Relaxed crystal structures

Np2Tc3Si4 (P21/c), relaxed in r2SCAN:
{"group": "P2_1/c", "cell": {"a": 6.812, "b": 8.1, "c": 5.65, "beta": 103.63}, "sites": [["Np", "4e", 0.2488, 0.0634, 0.5725], ["Tc", "2a", 0, 0, 0], ["Tc", "4e", 0.385, 0.7076, 0.6144], ["Si", "4e", 0.0842, 0.7485, 0.7781], ["Si", "4e", 0.3803, 0.091, 0.1144]]}

Sc3Nb2Si4 (P21/c), relaxed in r2SCAN:
{"group": "P2_1/c", "cell": {"a": 6.965, "b": 6.976, "c": 6.779, "beta": 108.66}, "sites": [["Sc", "4e", 0.3122, 0.1706, 0.4316], ["Sc", "2a", 0, 0, 0], ["Nb", "4e", 0.2504, 0.6817, 0.2537], ["Si", "4e", 0.0101, 0.3773, 0.1258], ["Si", "4e", 0.4246, 0.9674, 0.1381]]}

Sc2Zr3Si4 (P21/c), relaxed in r2SCAN:
{"group": "P2_1/c", "cell": {"a": 7.159, "b": 7.183, "c": 6.957, "beta": 107.52}, "sites": [["Sc", "4e", 0.3044, 0.1764, 0.4209], ["Zr", "2a", 0, 0, 0], ["Zr", "4e", 0.2508, 0.6831, 0.2513], ["Si", "4e", 0.0137, 0.3772, 0.1262], ["Si", "4e", 0.4183, 0.9753, 0.1307]]}

Sc2Zr3Si4 (P21/c), relaxed in r2SCAN:
{"group": "P2_1/c", "cell": {"a": 7.148, "b": 7.168, "c": 6.876, "beta": 109.06}, "sites": [["Zr", "4e", 0.3033, 0.1767, 0.4269], ["Zr", "2a", 0, 0, 0], ["Sc", "4e", 0.2532, 0.6806, 0.2568], ["Si", "4e", 0.0144, 0.3753, 0.1274], ["Si", "4e", 0.4227, 0.9683, 0.1439]]}

Sc2Zr3Si4 (P21/c), relaxed in PBE:
{"group": "P2_1/c", "cell": {"a": 7.168, "b": 7.192, "c": 6.96, "beta": 107.7}, "sites": [["Sc", "4e", 0.3054, 0.1757, 0.4225], ["Zr", "2a", 0, 0, 0], ["Zr", "4e", 0.2508, 0.683, 0.2515], ["Si", "4e", 0.0148, 0.3763, 0.1272], ["Si", "4e", 0.4183, 0.9751, 0.132]]}
